Relaxed structures: Sn(100) on W2C(111) (ζ-Fe2N structure)

The metal film is strained to fit the substrate, and the learned potential PET-MAD placed it. DFT then relaxed the substrate's upper half and the film's two nearest planes, with the rest of the film rigid.

The strained film alone (40 Sn atoms), relaxed in r2SCAN+rVV10:
40
Lattice="7.0126 0 0 0.6849 13.9934 0 0 0 29.7619" pbc="T T F"
Sn 4.843 0.869 15.647
Sn 3.54 4.928 15.603
Sn 5.073 7.712 15.622
Sn 6.644 10.495 15.649
Sn 3.983 12.068 15.645
Sn 1.172 13.244 15.645
Sn 2.024 2.095 15.651
Sn 6.409 3.675 15.658
Sn 0.865 6.494 15.653
Sn 2.445 9.262 15.66
Sn 1.222 0.658 18.311
Sn 5.623 2.295 18.31
Sn 2.758 3.469 18.297
Sn 7.153 5.098 18.326
Sn 4.288 6.249 18.311
Sn 1.689 7.89 18.319
Sn 5.839 9.057 18.282
Sn 3.234 10.704 18.317
Sn 7.379 11.855 18.343
Sn 4.768 13.488 18.313
Sn 4.59 0.422 21.243
Sn 2.239 2.521 21.243
Sn 6.13 3.221 21.243
Sn 3.778 5.32 21.243
Sn 0.657 6.019 21.243
Sn 5.318 8.118 21.243
Sn 2.196 8.818 21.243
Sn 6.857 10.917 21.243
Sn 3.736 11.617 21.243
Sn 1.384 13.716 21.243
Sn 1.084 0.422 24.176
Sn 5.745 2.521 24.176
Sn 2.624 3.221 24.176
Sn 0.272 5.32 24.176
Sn 4.163 6.019 24.176
Sn 1.812 8.118 24.176
Sn 5.703 8.818 24.176
Sn 3.351 10.917 24.176
Sn 7.242 11.617 24.176
Sn 4.891 13.716 24.176

The substrate's slab alone (24 C and 48 W atoms), relaxed in r2SCAN+rVV10:
72
Lattice="7.0126 0 0 0.6849 13.9934 0 0 0 29.7619" pbc="T T F"
C 0.563 4.571 5.5
C 4.412 11.567 5.5
C 2.204 1.266 5.622
W 0.336 6.705 5.623
C 6.052 8.263 5.622
W 4.184 13.702 5.623
W 2.642 4.711 5.773
W 6.491 11.707 5.773
W 5.583 4.457 6.158
W 2.419 11.454 6.158
C 5.733 2.38 6.342
C 4.114 6.001 6.308
C 2.569 9.376 6.342
C 0.95 12.998 6.308
W 0.819 2.601 6.373
W 4.668 9.598 6.373
W 3.662 2.369 6.717
W 0.498 9.366 6.717
W 5.795 0.372 6.924
W 2.631 7.369 6.924
W 1.677 0.063 7.44
W 5.526 7.06 7.44
W 0.806 5.139 7.73
W 4.655 12.136 7.73
W 3.631 4.931 8.267
W 7.48 11.927 8.267
W 5.86 3.022 8.517
W 2.696 10.019 8.517
C 3.779 2.855 8.732
C 2.195 6.405 8.719
C 0.615 9.852 8.732
C 6.044 13.402 8.719
W 1.697 2.727 8.983
W 5.546 9.723 8.983
W 3.946 0.824 9.302
W 0.782 7.821 9.302
C 1.859 0.703 9.532
C 0.277 4.201 9.532
C 5.708 7.7 9.532
C 4.126 11.198 9.532
W 6.782 0.566 9.736
W 3.618 7.562 9.736
W 5.833 5.631 10.057
W 2.669 12.628 10.057
W 1.764 5.296 10.5
W 5.612 12.293 10.5
W 3.97 3.547 10.735
W 0.806 10.544 10.735
W 6.747 3.203 11.275
W 3.583 10.199 11.275
W 2.014 1.277 11.578
W 5.862 8.274 11.578
C 6.928 1.091 11.739
C 3.764 8.088 11.739
W 4.802 0.984 11.977
W 1.638 7.981 11.977
W 3.93 6.008 12.226
W 0.766 13.004 12.226
W 6.725 5.756 12.555
C 1.824 6.026 12.636
W 3.561 12.753 12.555
C 5.672 13.023 12.636
C 3.408 2.402 12.686
C 7.256 9.398 12.686
W 1.976 3.947 12.848
W 5.824 10.944 12.848
W 4.883 3.69 13.256
W 1.719 10.687 13.256
C 6.98 3.896 13.54
C 3.816 10.892 13.54
W 7.095 1.893 13.556
W 3.931 8.89 13.556

The strained film alone (40 Sn atoms), relaxed in r2SCAN+rVV10:
40
Lattice="7.0126 0 0 0.6849 13.9934 0 0 0 29.7619" pbc="T T F"
Sn 5.252 0.226 16.083
Sn 2.425 1.448 16.082
Sn 6.791 3.025 16.083
Sn 3.965 4.247 16.082
Sn 1.318 5.824 16.083
Sn 5.504 7.045 16.082
Sn 2.858 8.622 16.083
Sn 7.043 9.844 16.082
Sn 4.397 11.421 16.083
Sn 1.57 12.643 16.082
Sn 1.629 0.007 18.749
Sn 3.169 2.806 18.749
Sn 4.708 5.605 18.749
Sn 6.248 8.403 18.749
Sn 0.774 11.202 18.749
Sn 6.022 1.62 18.751
Sn 0.549 4.418 18.751
Sn 2.088 7.217 18.751
Sn 3.628 10.016 18.751
Sn 5.167 12.814 18.751
Sn 2.654 1.871 21.682
Sn 6.545 2.57 21.682
Sn 4.193 4.669 21.682
Sn 1.072 5.369 21.682
Sn 5.733 7.468 21.682
Sn 2.611 8.168 21.682
Sn 7.272 10.267 21.682
Sn 4.151 10.966 21.682
Sn 1.799 13.065 21.682
Sn 5.69 13.765 21.682
Sn 6.16 1.871 24.616
Sn 3.039 2.57 24.616
Sn 0.687 4.669 24.616
Sn 4.578 5.369 24.616
Sn 2.227 7.468 24.616
Sn 6.118 8.168 24.616
Sn 3.766 10.267 24.616
Sn 0.645 10.966 24.616
Sn 5.306 13.065 24.616
Sn 2.184 13.765 24.616
